Relaxed structures from a DFT study of an O vacancy in amorphous In2O3

They can include metastable forms and reference structures, such as a clean host or a free molecule. Learned potentials proposed many of the starting structures, and made any amorphous part.

A periodic cell (In72O107, charge +2), relaxed in r2SCAN:
179
Lattice="13.4489 0 0 0 13.4489 0 0 0 13.4489" pbc="T T T"
O 9.467 6.684 0.009
O 9.089 3.91 0.225
In 2.464 7.65 0.271
In 5.012 10.291 0.259
O 6.689 1.751 0.388
In 2.15 12.805 0.363
In 13.417 10.316 0.478
O 9.525 0.619 0.609
O 3.998 6.352 0.599
In 10.662 8.296 0.908
O 12.087 1.683 0.99
O 3.334 11.262 1.024
In 8.476 11.9 1.075
O 3.592 0.629 1.219
In 7.944 5.461 1.226
O 7.058 7.463 1.155
In 11.529 13.106 1.216
In 10.166 2.545 1.337
O 1.03 6.325 1.331
O 6.892 10.515 1.307
O 0.299 12.275 1.331
O 1.416 9.079 1.354
In 2.275 2.197 1.618
In 12.697 5.022 1.62
O 3.562 3.842 1.716
O 4.345 8.871 1.703
O 10.382 11.474 1.811
O 12.262 9.41 1.98
O 11.623 6.752 2.069
O 0.729 3.591 2.152
In 5.088 7.007 2.235
In 7.264 1.401 2.406
O 6.194 5.101 2.576
In 7.483 9.024 2.64
In 2.853 10.001 2.701
O 7.742 12.908 2.747
O 11.351 3.712 2.776
In 0.013 7.829 2.804
O 9.544 8.664 2.759
O 8.764 2.687 2.894
In 2.051 5.161 2.863
In 12.821 2.258 3.22
O 8.88 5.616 3.219
O 1.357 1.203 3.333
O 11.969 0.277 3.366
In 4.83 3.76 3.43
In 10.998 10.214 3.431
In 0.478 12.733 3.453
O 5.631 1.907 3.597
O 3.532 6.426 3.618
O 0.286 5.919 3.844
In 10.391 6.961 3.881
O 6.399 7.62 3.932
O 2.093 11.57 3.967
O 1.391 8.788 4.051
In 9.835 3.824 4.327
O 2.955 3.726 4.421
In 7.096 5.711 4.428
O 12.694 11.268 4.38
O 11.839 8.405 4.506
O 7.304 10.06 4.521
O 3.894 9.674 4.581
In 7.652 12.204 4.731
O 9.802 11.24 4.828
O 5.528 12.496 4.923
O 0.012 3.071 5.123
In 1.919 2.05 5.238
In 2.826 7.693 5.173
In 11.388 12.713 5.286
O 5.542 4.51 5.396
O 10.976 5.421 5.367
In 3.653 11.832 5.407
O 7.705 0.752 5.516
In 5.576 1.02 5.483
O 10.595 2.223 5.495
In 5.655 9.069 5.469
In 0.734 10.175 5.494
In 13.252 5.251 5.732
O 8.251 4.499 5.766
O 9.405 7.7 5.766
O 13.251 0.283 5.899
O 3.347 0.617 5.999
In 8.756 9.689 6.097
In 3.564 4.727 6.288
O 4.622 7.366 6.288
O 1.956 6.029 6.372
In 11.472 8.271 6.586
O 1.934 11.478 6.736
In 9.212 1.356 6.791
In 12.271 2.249 6.773
O 1.922 8.796 6.808
O 12.667 9.949 6.894
O 7.864 11.467 6.853
In 9.426 5.819 7.017
O 4.681 10.672 7.027
O 10.319 13.023 7.019
O 2.43 3.043 7.095
In 6.658 3.878 7.221
O 12.899 6.848 7.206
O 5.527 2.066 7.317
O 6.883 8.78 7.303
O 12.915 4.142 7.576
In 0.943 13.139 7.564
O 10.127 9.961 7.806
In 5.738 6.988 7.933
O 4.785 4.933 8.03
In 3.645 1.517 8.147
O 7.486 5.741 8.084
In 1.357 7.3 8.134
In 2.987 10.1 8.073
O 8.067 2.496 8.213
In 6.435 10.777 8.182
O 0.105 1.559 8.347
O 10.486 7.273 8.291
O 10.783 1.785 8.359
O 10.257 4.589 8.489
In 9.229 11.93 8.506
In 1.063 3.447 8.788
In 11.995 5.678 8.816
In 12.223 10.334 8.828
O 2.462 13.447 8.967
O 13.105 12.2 9.064
O 0.93 5.625 9.334
O 7.291 12.694 9.323
In 6.809 1.301 9.44
O 3.103 8.345 9.369
In 9.314 8.627 9.384
O 0.193 8.802 9.595
In 11.974 0.619 9.669
O 2.935 2.905 9.69
In 9.688 2.971 9.693
O 8.101 10.287 9.667
O 4.882 0.797 9.82
O 5.221 10.627 9.906
O 2.454 11.017 9.907
In 4.386 4.429 10.048
O 5.6 6.803 10.025
O 10.389 12.638 10.115
O 6.336 3.762 10.33
In 7.445 5.631 10.252
O 11.013 9.528 10.385
In 4.072 12.415 10.377
In 1.012 12.417 10.734
O 8.375 7.413 10.818
In 4.861 8.599 10.762
O 11.861 6.102 10.917
O 8.238 1.647 11.017
In 1.854 9.276 10.982
O 0.12 0.791 11.074
O 8.963 4.419 11.057
O 11.032 1.972 11.235
O 0.664 3.469 11.152
In 12.464 8.047 11.201
In 7.007 11.356 11.17
In 1.185 5.459 11.402
In 2.282 1.954 11.494
O 3.27 5.212 11.592
O 2.738 13.276 11.81
In 9.742 0.334 11.928
O 1.031 7.455 11.998
O 6.3 9.432 12.134
O 0.843 10.824 12.102
In 10.495 10.751 12.056
In 7.504 3.141 12.346
In 10.427 5.191 12.337
O 3.503 8.991 12.298
O 5.383 12.312 12.256
O 4.144 2.569 12.388
O 8.595 11.996 12.368
In 12.809 2.305 12.512
O 11.481 12.447 12.647
In 7.877 8.135 12.746
O 11.976 9.146 12.849
In 4.993 0.782 13.148
O 6.529 4.858 13.052
O 12.07 4.271 13.215
In 4.444 4.499 13.286
O 9.305 9.528 13.273
O 1.277 1.6 13.351

A periodic cell (In72O107, charge +2), relaxed in HSE06:
179
Lattice="13.4489 0 0 0 13.4489 0 0 0 13.4489" pbc="T T T"
O 9.49 6.659 0.024
O 9.078 3.887 0.221
In 2.382 7.565 0.247
In 2.258 12.479 0.247
O 6.668 1.727 0.42
In 5.152 10.158 0.355
In 0.018 10.275 0.526
O 9.535 0.583 0.592
O 3.964 6.355 0.622
O 12.074 1.689 0.921
In 10.712 8.257 0.909
O 3.399 0.588 1.059
O 7.08 7.436 1.143
O 3.561 11.203 1.107
In 8.539 11.947 1.099
In 7.944 5.438 1.229
In 11.577 13.115 1.165
In 10.153 2.514 1.324
O 7.034 10.495 1.302
O 0.374 12.255 1.307
O 0.991 6.326 1.395
O 1.532 9.088 1.359
In 2.177 2.178 1.576
In 12.681 4.986 1.601
O 3.527 3.792 1.731
O 10.451 11.476 1.786
O 4.591 8.905 1.921
O 12.308 9.356 1.991
O 11.632 6.717 2.098
O 0.69 3.6 2.245
In 5.088 6.952 2.256
In 7.253 1.397 2.422
O 6.175 5.077 2.594
In 7.499 8.984 2.643
O 9.57 8.65 2.739
O 11.336 3.676 2.761
In 2.945 9.955 2.753
O 7.754 12.913 2.763
O 8.771 2.66 2.887
In 2.028 5.143 2.91
In 0.009 7.787 2.88
O 8.87 5.6 3.219
O 12.006 0.257 3.332
O 1.339 1.201 3.336
In 12.796 2.244 3.263
In 4.8 3.744 3.436
In 11.02 10.2 3.41
In 0.516 12.708 3.409
O 5.61 1.9 3.583
O 3.502 6.435 3.613
O 0.314 5.929 3.927
In 10.374 6.958 3.882
O 6.445 7.579 3.944
O 2.128 11.555 3.95
O 1.404 8.782 4.073
In 9.826 3.822 4.312
In 7.089 5.67 4.43
O 12.719 11.264 4.365
O 2.954 3.736 4.451
O 11.834 8.392 4.507
O 7.309 10.046 4.511
O 3.893 9.667 4.674
In 7.609 12.19 4.734
O 9.826 11.207 4.808
O 5.495 12.502 4.907
In 1.911 2.065 5.228
O 13.442 3.046 5.151
In 2.823 7.676 5.202
In 11.39 12.686 5.27
O 5.525 4.516 5.395
O 10.952 5.426 5.359
In 5.679 9.011 5.431
In 3.637 11.834 5.442
O 7.674 0.729 5.521
In 5.556 1.016 5.464
O 10.566 2.247 5.501
In 0.729 10.168 5.499
O 8.243 4.494 5.767
In 13.228 5.24 5.765
O 9.412 7.723 5.768
O 13.17 0.273 5.937
O 3.305 0.62 5.987
In 8.764 9.706 6.09
In 3.562 4.713 6.322
O 4.627 7.344 6.28
O 1.977 6.033 6.398
In 11.461 8.263 6.581
O 1.884 11.486 6.735
In 9.188 1.351 6.77
In 12.235 2.235 6.782
O 1.927 8.808 6.832
O 7.846 11.448 6.847
O 12.672 9.912 6.909
In 9.412 5.821 7.008
O 10.268 13.017 6.968
O 2.392 3.044 7.097
O 4.629 10.793 7.117
O 5.455 2.126 7.221
In 6.636 3.877 7.213
O 12.883 6.853 7.217
O 6.829 8.794 7.274
O 12.878 4.143 7.576
In 0.896 13.144 7.564
O 10.127 9.982 7.819
In 5.721 6.993 7.932
In 3.616 1.512 8.103
O 4.777 4.936 8.059
O 7.466 5.743 8.06
In 1.356 7.318 8.12
In 2.954 10.137 8.096
O 8.022 2.468 8.21
In 6.421 10.763 8.185
O 0.06 1.553 8.349
O 10.457 7.284 8.277
O 10.743 1.778 8.35
O 10.229 4.604 8.491
In 9.223 11.928 8.489
In 1.025 3.438 8.774
In 11.968 5.684 8.81
In 12.22 10.341 8.829
O 2.416 0.018 8.951
O 13.095 12.196 9.091
O 0.924 5.682 9.287
O 7.317 12.675 9.324
O 3.101 8.406 9.397
In 9.331 8.642 9.404
In 6.834 1.251 9.46
In 11.953 0.637 9.678
O 4.892 0.777 9.677
O 2.931 2.902 9.67
In 9.659 2.975 9.676
O 0.216 8.897 9.675
O 8.083 10.269 9.658
O 5.245 10.643 9.947
O 2.466 11.056 9.944
O 5.637 6.88 10.007
In 4.391 4.38 10.064
O 10.364 12.679 10.084
In 7.454 5.653 10.217
O 6.346 3.824 10.363
O 11.021 9.541 10.396
In 4.088 12.454 10.375
In 1.033 12.479 10.712
O 8.397 7.405 10.825
In 4.867 8.633 10.774
O 0.55 3.53 10.93
O 11.807 6.15 10.882
O 8.202 1.647 11.042
O 8.947 4.42 11.046
In 1.892 9.317 11.024
O 0.073 0.792 11.11
O 10.986 1.985 11.211
In 12.473 8.051 11.194
In 7.013 11.364 11.17
In 1.196 5.445 11.32
In 2.304 2.029 11.48
O 3.251 5.162 11.594
O 2.721 13.351 11.793
In 9.731 0.318 11.908
O 1.028 7.421 11.983
In 10.514 10.739 12.081
O 6.324 9.423 12.164
O 5.403 12.43 12.166
O 4.222 2.588 12.33
In 10.4 5.196 12.311
O 3.508 8.923 12.332
O 1.078 10.971 12.275
In 12.771 2.396 12.432
In 7.47 3.144 12.358
O 8.613 11.962 12.373
O 11.479 12.443 12.616
In 7.919 8.115 12.752
O 12.064 9.166 12.848
O 6.495 4.811 13.131
In 4.963 0.806 13.162
O 1.261 2.211 13.217
O 12.062 4.33 13.174
O 9.391 9.451 13.236
In 4.41 4.484 13.317

A periodic cell (In72O107), relaxed in r2SCAN:
179
Lattice="13.4489 0 0 0 13.4489 0 0 0 13.4489" pbc="T T T"
O 9.104 3.871 0.22
In 2.427 7.683 0.326
In 5.005 10.275 0.275
In 2.229 12.635 0.268
O 4.063 6.436 0.441
In 13.352 10.497 0.406
O 9.675 0.546 0.515
O 6.797 1.671 0.533
In 10.695 8.226 0.758
O 12.126 1.665 0.983
O 7.066 7.494 1.1
In 8.48 12.013 1.114
O 3.465 0.631 1.189
In 7.964 5.47 1.207
O 6.976 10.5 1.189
O 3.463 11.305 1.18
In 11.619 13.072 1.228
In 10.177 2.507 1.34
O 1.358 9.197 1.334
O 1.056 6.382 1.431
O 0.419 12.367 1.413
In 2.217 2.219 1.627
O 3.514 3.88 1.745
In 12.707 5.022 1.654
O 4.278 8.837 1.673
O 12.191 9.402 1.756
O 11.625 6.743 2.031
O 10.319 11.607 1.964
O 0.701 3.616 2.239
In 5.098 7.01 2.164
In 7.234 1.446 2.615
O 6.187 5.114 2.551
O 9.591 8.643 2.638
In 7.542 9.05 2.58
In 2.837 10 2.734
O 11.329 3.699 2.782
In 0.008 7.887 2.774
O 7.671 12.925 2.77
O 8.806 2.679 2.916
In 2.003 5.17 2.971
In 12.801 2.253 3.247
O 8.879 5.633 3.185
O 1.367 1.249 3.342
O 11.984 0.276 3.396
In 11.019 10.201 3.364
In 4.767 3.841 3.46
O 5.528 1.965 3.643
O 3.579 6.389 3.595
In 0.554 12.765 3.551
In 10.421 6.956 3.831
O 6.417 7.672 3.837
O 0.219 5.932 3.866
O 1.419 8.76 4.065
O 2.125 11.541 4.073
O 12.745 11.207 4.339
In 9.817 3.84 4.373
In 7.076 5.786 4.39
O 11.894 8.422 4.397
O 7.362 10.106 4.435
O 2.897 3.708 4.475
O 3.941 9.633 4.533
O 9.876 11.21 4.85
In 7.624 12.223 4.77
O 5.508 12.556 4.892
O 13.365 3.038 5.174
In 2.918 7.695 5.176
In 1.829 1.993 5.302
In 11.468 12.663 5.271
O 7.697 0.82 5.407
O 5.513 4.585 5.363
O 10.98 5.438 5.355
In 5.733 9.093 5.414
In 5.557 1.058 5.529
In 0.851 10.186 5.547
In 3.697 11.811 5.489
O 10.444 2.26 5.622
O 0.105 0.177 5.729
In 13.229 5.248 5.75
O 9.547 7.763 5.709
O 8.234 4.685 5.753
O 3.359 0.632 6.088
In 8.821 9.726 6.068
In 3.535 4.701 6.322
O 1.963 6.037 6.339
O 4.727 7.403 6.262
In 11.542 8.313 6.516
In 12.124 2.332 6.841
O 2.045 8.778 6.839
O 12.757 9.936 6.925
O 4.788 10.623 6.921
O 2.055 11.415 6.866
O 7.881 11.463 6.861
In 9.071 1.282 6.95
In 9.42 5.94 7.039
O 10.575 13.088 7.044
O 2.353 3.042 7.111
O 7.149 8.744 7.092
In 6.624 4.079 7.183
O 12.929 6.89 7.189
O 5.515 2.213 7.285
O 12.87 4.174 7.591
In 0.973 13.077 7.552
O 10.197 10.056 7.857
O 4.755 5.044 8.012
In 5.721 7.184 8.043
In 3.632 1.578 8.147
O 7.456 5.918 8.12
In 1.389 7.278 8.138
O 8.077 2.893 8.16
In 3.26 9.906 8.175
In 6.494 10.549 8.185
O 0.027 1.497 8.279
O 10.52 7.388 8.279
In 9.322 12.002 8.446
O 10.743 1.829 8.454
O 10.291 4.737 8.506
O 8.124 0.231 8.555
In 0.995 3.42 8.804
In 12.036 5.796 8.853
In 12.27 10.266 8.893
O 2.395 0.074 9.039
O 5.258 9.003 9.045
O 13.133 12.171 9.085
In 6.774 1.614 9.319
O 0.892 5.618 9.313
In 9.339 8.723 9.401
O 2.812 8.154 9.509
O 2.949 2.993 9.648
In 11.938 0.608 9.671
In 9.669 3.115 9.654
O 8.206 10.511 9.736
O 5.794 11.774 9.689
O 4.894 1.017 9.781
O 0.069 8.836 9.85
O 2.704 10.991 9.949
In 4.372 4.545 10.054
In 7.424 5.623 10.249
O 6.305 3.75 10.313
O 5.434 6.451 10.265
O 10.401 12.628 10.34
In 4.093 12.637 10.385
O 10.998 9.556 10.487
O 8.218 7.52 10.714
In 1.117 12.543 10.679
O 0.512 3.427 10.947
In 4.728 8.278 10.9
O 11.964 6.098 10.969
In 1.803 9.324 11.02
O 8.044 1.72 11.065
O 8.944 4.476 11.078
O 13.269 0.592 11.257
O 10.915 2.078 11.268
In 6.931 11.283 11.32
In 0.958 5.438 11.4
In 2.522 2.306 11.586
In 12.382 8.098 11.616
O 3.021 4.799 11.7
O 2.742 0.049 11.812
In 9.533 0.537 11.852
In 10.329 10.978 11.855
O 1.073 7.41 12.087
O 6.215 9.399 12.082
O 1.16 11.052 12.24
In 10.467 5.155 12.332
O 3.465 9.023 12.341
In 7.383 3.151 12.406
O 8.525 12.111 12.392
O 5.321 12.268 12.44
In 12.803 2.327 12.455
O 4.448 2.554 12.479
In 7.881 8.164 12.699
O 11.838 11.744 13.004
O 6.516 4.877 13.105
O 9.426 9.505 13.076
O 1.32 2.094 13.236
O 12.156 4.313 13.206
In 5.064 0.738 13.341
In 4.42 4.506 13.341
O 9.409 6.646 13.389

A periodic cell (In72O107), relaxed in r2SCAN:
179
Lattice="13.4489 0 0 0 13.4489 0 0 0 13.4489" pbc="T T T"
O 9.106 3.898 0.226
In 4.957 10.356 0.24
In 2.417 7.703 0.297
In 13.382 10.536 0.399
In 2.191 12.927 0.394
O 9.664 0.58 0.528
O 6.805 1.732 0.494
O 4.062 6.478 0.461
In 10.702 8.238 0.724
O 12.124 1.662 1.019
O 7.061 7.526 1.093
O 3.304 11.333 1.051
In 8.455 12.041 1.106
In 7.953 5.502 1.203
O 6.947 10.54 1.174
O 3.626 0.704 1.309
In 10.186 2.54 1.343
O 1.347 9.196 1.327
In 11.583 13.078 1.276
O 1.054 6.395 1.409
O 0.405 12.388 1.427
In 2.3 2.272 1.671
O 3.535 3.952 1.738
In 12.708 5.04 1.663
O 4.301 8.923 1.666
O 12.187 9.434 1.723
O 11.624 6.763 2.014
O 10.273 11.624 1.992
O 0.729 3.625 2.187
In 5.095 7.07 2.165
In 7.224 1.483 2.583
O 6.19 5.159 2.551
O 9.585 8.654 2.615
In 7.536 9.09 2.56
In 2.821 10.043 2.701
O 11.344 3.71 2.794
In 0.002 7.909 2.751
O 7.645 12.961 2.76
O 8.811 2.689 2.917
In 2.009 5.207 2.955
In 12.827 2.263 3.223
O 8.88 5.643 3.177
O 1.39 1.261 3.34
In 11.011 10.202 3.349
O 11.987 0.29 3.417
In 4.781 3.89 3.464
O 3.581 6.423 3.591
In 0.545 12.785 3.577
O 5.553 2.018 3.658
O 0.205 5.926 3.837
In 10.415 6.966 3.811
O 6.42 7.701 3.833
O 1.413 8.776 4.046
O 2.132 11.569 4.053
O 12.745 11.212 4.327
In 9.821 3.842 4.379
In 7.086 5.815 4.388
O 11.891 8.427 4.375
O 7.361 10.129 4.426
O 2.9 3.728 4.46
O 3.93 9.655 4.518
In 7.625 12.241 4.762
O 9.881 11.208 4.851
O 5.507 12.574 4.878
O 13.379 3.038 5.161
In 2.907 7.716 5.17
In 1.848 2.009 5.306
O 10.978 5.446 5.344
In 11.466 12.65 5.281
O 7.702 0.823 5.423
O 5.512 4.621 5.37
In 5.725 9.112 5.404
In 5.564 1.071 5.525
In 0.849 10.191 5.534
In 3.701 11.819 5.478
O 10.447 2.268 5.635
O 0.104 0.186 5.745
O 8.232 4.689 5.743
In 13.225 5.234 5.731
O 9.544 7.768 5.698
O 3.363 0.642 6.092
In 8.818 9.732 6.064
In 3.532 4.725 6.323
O 1.947 6.042 6.323
O 4.709 7.428 6.269
In 11.537 8.302 6.498
In 12.141 2.309 6.836
O 2.021 8.779 6.831
O 2.06 11.416 6.848
O 12.74 9.938 6.89
O 4.797 10.633 6.91
O 7.889 11.471 6.861
In 9.079 1.284 6.959
In 9.419 5.941 7.03
O 10.582 13.094 7.049
O 2.374 3.053 7.118
O 7.141 8.749 7.078
In 6.627 4.08 7.178
O 12.908 6.86 7.161
O 5.523 2.207 7.298
O 12.877 4.152 7.588
In 0.996 13.076 7.559
O 10.203 10.051 7.856
O 4.757 5.034 8.015
In 5.718 7.191 8.041
O 7.457 5.922 8.106
In 1.339 7.277 8.136
In 3.276 9.877 8.149
In 3.644 1.583 8.162
O 8.076 2.893 8.163
In 6.503 10.552 8.179
O 0.054 1.499 8.29
O 10.521 7.381 8.275
In 9.339 12 8.449
O 10.767 1.824 8.468
O 10.279 4.725 8.493
O 8.141 0.231 8.568
In 1.009 3.412 8.81
In 12.027 5.776 8.84
In 12.299 10.228 8.873
O 5.253 9.02 9.042
O 2.422 0.061 9.051
O 13.14 12.149 9.061
In 6.781 1.606 9.324
O 0.888 5.567 9.312
In 9.363 8.731 9.407
O 2.832 8.093 9.463
In 11.969 0.602 9.684
O 2.937 2.975 9.684
In 9.675 3.103 9.656
O 0.046 8.664 9.708
O 8.223 10.514 9.736
O 5.823 11.792 9.681
O 4.899 1.019 9.82
O 2.712 10.946 9.928
In 4.375 4.541 10.055
In 7.443 5.632 10.232
O 5.467 6.466 10.237
O 6.311 3.751 10.335
O 10.427 12.632 10.345
In 4.094 12.604 10.353
O 11.04 9.567 10.489
O 8.233 7.531 10.709
In 1.104 12.428 10.686
In 4.741 8.274 10.901
In 1.779 9.219 10.936
O 8.098 1.75 11.043
O 11.974 6.027 10.961
O 0.619 3.378 11.094
O 8.959 4.482 11.074
O 13.369 0.602 11.22
O 10.97 2.052 11.284
In 6.956 11.291 11.316
In 1.009 5.432 11.394
In 2.445 2.132 11.566
In 12.364 8.049 11.576
O 3.088 4.983 11.667
O 2.738 13.378 11.817
In 9.555 0.542 11.86
In 10.364 10.993 11.861
O 0.829 10.781 11.983
O 1.038 7.405 12.073
O 6.205 9.423 12.076
In 10.479 5.156 12.346
O 3.442 9.018 12.305
In 7.431 3.194 12.384
O 8.543 12.13 12.387
O 5.36 12.293 12.441
In 12.825 2.269 12.513
O 4.302 2.563 12.498
In 7.874 8.185 12.689
O 11.824 11.8 13.043
O 6.509 4.892 13.098
O 9.422 9.526 13.057
O 12.132 4.259 13.247
In 5.092 0.776 13.302
O 1.352 1.715 13.348
In 4.415 4.552 13.308
O 9.399 6.656 13.378

A periodic cell (In72O107), relaxed in HSE06:
179
Lattice="13.4489 0 0 0 13.4489 0 0 0 13.4489" pbc="T T T"
O 9.074 3.872 0.217
In 2.252 12.575 0.249
In 2.409 7.671 0.313
In 5.052 10.273 0.298
In 13.363 10.498 0.423
O 9.685 0.559 0.495
O 4.012 6.405 0.489
O 6.767 1.676 0.554
In 10.729 8.217 0.749
O 12.13 1.658 0.956
O 3.413 0.631 1.14
O 7.07 7.498 1.084
In 8.5 12.017 1.126
In 7.955 5.481 1.196
O 7.008 10.501 1.21
O 3.51 11.297 1.18
In 11.627 13.081 1.222
In 10.201 2.531 1.309
O 1.387 9.201 1.318
O 1.034 6.386 1.45
O 0.445 12.359 1.415
In 2.184 2.218 1.604
In 12.7 5.017 1.636
O 3.51 3.85 1.748
O 4.312 8.844 1.671
O 12.214 9.394 1.771
O 11.633 6.734 2.047
O 10.336 11.622 1.968
O 0.692 3.626 2.249
In 5.091 7.011 2.163
O 6.176 5.123 2.55
In 7.262 1.45 2.606
O 9.604 8.642 2.628
In 7.56 9.037 2.581
In 2.854 9.997 2.724
O 11.341 3.687 2.78
In 0.01 7.874 2.796
O 7.681 12.931 2.773
O 8.845 2.656 2.905
In 2.002 5.171 2.969
O 8.873 5.637 3.174
O 1.363 1.259 3.342
In 12.803 2.253 3.258
O 12.006 0.276 3.394
In 4.77 3.834 3.449
In 11.031 10.197 3.357
O 5.575 1.986 3.647
O 3.564 6.402 3.581
In 0.565 12.765 3.552
In 10.414 6.965 3.825
O 6.43 7.672 3.826
O 0.251 5.938 3.899
O 1.423 8.774 4.056
O 2.138 11.543 4.056
O 12.757 11.207 4.345
In 9.819 3.845 4.359
In 7.072 5.785 4.371
O 11.894 8.416 4.401
O 7.366 10.108 4.431
O 2.913 3.713 4.474
O 3.954 9.635 4.52
In 7.591 12.22 4.769
O 9.903 11.18 4.85
O 5.488 12.568 4.9
O 13.363 3.024 5.182
In 2.931 7.707 5.157
In 1.838 2.011 5.294
O 5.517 4.596 5.348
O 10.972 5.448 5.334
In 11.477 12.649 5.269
O 7.69 0.796 5.424
In 5.738 9.096 5.401
In 5.558 1.067 5.519
In 0.842 10.184 5.546
In 3.687 11.81 5.484
O 10.427 2.304 5.649
O 0.093 0.15 5.735
O 8.232 4.714 5.743
In 13.204 5.244 5.746
O 9.559 7.783 5.711
O 3.353 0.655 6.074
In 8.823 9.74 6.072
In 3.55 4.696 6.313
O 2.002 6.044 6.327
O 4.734 7.42 6.251
In 11.548 8.31 6.513
In 12.112 2.349 6.848
O 2.048 8.784 6.81
O 2.039 11.423 6.848
In 9.068 1.276 6.944
O 4.767 10.631 6.926
O 7.865 11.462 6.859
In 9.42 5.958 7.026
O 12.768 9.908 6.954
O 10.543 13.088 7.011
O 2.357 3.053 7.108
O 7.137 8.761 7.073
O 5.506 2.239 7.248
In 6.631 4.085 7.165
O 12.934 6.887 7.188
O 12.875 4.184 7.585
In 0.963 13.082 7.552
O 10.19 10.081 7.868
O 4.766 5.047 7.997
In 5.729 7.191 8.021
In 3.633 1.587 8.125
O 7.456 5.925 8.109
In 1.431 7.247 8.074
O 8.073 2.897 8.159
In 3.238 9.916 8.162
In 6.476 10.549 8.179
O 0.014 1.508 8.27
O 10.511 7.406 8.267
In 9.308 12.008 8.441
O 10.743 1.826 8.451
O 10.305 4.753 8.474
O 8.134 0.245 8.563
In 0.993 3.415 8.792
In 12.036 5.815 8.848
In 12.262 10.277 8.908
O 2.391 0.087 9.019
O 5.25 8.989 9.028
O 13.129 12.182 9.09
In 6.79 1.628 9.329
O 0.91 5.629 9.276
In 9.345 8.743 9.409
O 2.776 8.181 9.465
O 2.951 2.993 9.647
In 9.687 3.14 9.621
In 11.931 0.62 9.68
O 4.911 1 9.717
O 8.181 10.515 9.719
O 5.764 11.735 9.708
O 0.043 8.917 9.948
O 2.693 11.008 9.937
In 4.399 4.542 10.029
In 7.431 5.633 10.23
O 5.447 6.464 10.245
O 6.316 3.764 10.307
O 10.398 12.639 10.35
In 4.085 12.652 10.361
O 10.973 9.58 10.488
O 8.224 7.526 10.716
In 1.11 12.551 10.676
O 0.505 3.477 10.921
O 11.923 6.12 10.944
In 4.754 8.29 10.885
O 8.95 4.479 11.05
In 1.818 9.336 11.012
O 8.001 1.702 11.106
O 13.283 0.622 11.24
O 10.905 2.074 11.241
In 1.056 5.453 11.337
In 6.931 11.296 11.32
In 2.537 2.29 11.57
In 12.383 8.091 11.636
O 3.083 4.83 11.664
O 2.735 0.048 11.796
In 9.523 0.542 11.841
In 10.342 10.982 11.876
O 1.086 7.38 12.077
O 6.227 9.411 12.092
In 10.45 5.178 12.309
O 3.467 8.983 12.309
O 1.18 11.074 12.258
In 12.802 2.357 12.43
In 7.377 3.147 12.426
O 8.531 12.099 12.399
O 5.334 12.292 12.446
O 4.437 2.547 12.479
In 7.906 8.177 12.699
O 11.851 11.732 13.022
O 6.493 4.852 13.125
O 9.447 9.498 13.084
O 1.322 2.229 13.202
O 12.063 4.279 13.234
In 4.408 4.498 13.345
In 5.053 0.742 13.353
O 9.412 6.646 13.391
